Relaxed crystal structures

Pd2O3 (R-3c), relaxed in r2SCAN:
{"group": "R-3c", "cell": {"a": 5.237, "c": 14.344}, "sites": [["Pd", "12c", 0, 0, 0.3477], ["O", "18e", 0.3054, 0, 0.25]]}

LaPd2O6 (P-31m), relaxed in r2SCAN:
{"group": "P-31m", "cell": {"a": 5.172, "c": 5.2}, "sites": [["La", "1a", 0, 0, 0], ["Pd", "2d", "1/3", "2/3", 0.5], ["O", "6k", 0.3671, 0, 0.2891]]}

LaPd3O6 (C2/m), relaxed in r2SCAN:
{"group": "C2/m", "cell": {"a": 5.416, "b": 9.634, "c": 5.955, "beta": 109.04}, "sites": [["La", "2c", 0, 0, 0.5], ["Pd", "2b", 0, 0.5, 0], ["Pd", "4g", 0, 0.1643, 0], ["O", "4i", 0.2193, 0, 0.2125], ["O", "8j", 0.2417, 0.3439, 0.1787]]}

LaPdO3 (R-3), relaxed in r2SCAN:
{"group": "R-3", "cell": {"a": 5.767, "c": 14.856}, "sites": [["La", "6c", 0, 0, 0.3737], ["Pd", "6c", 0, 0, 0.1578], ["O", "18f", 0.3085, 0.033, 0.2426]]}

Pd3O4 (Pm-3n), relaxed in r2SCAN:
{"group": "Pm-3n", "cell": {"a": 5.565}, "sites": [["Pd", "6c", 0.25, 0, 0.5], ["O", "8e", 0.25, 0.25, 0.25]]}
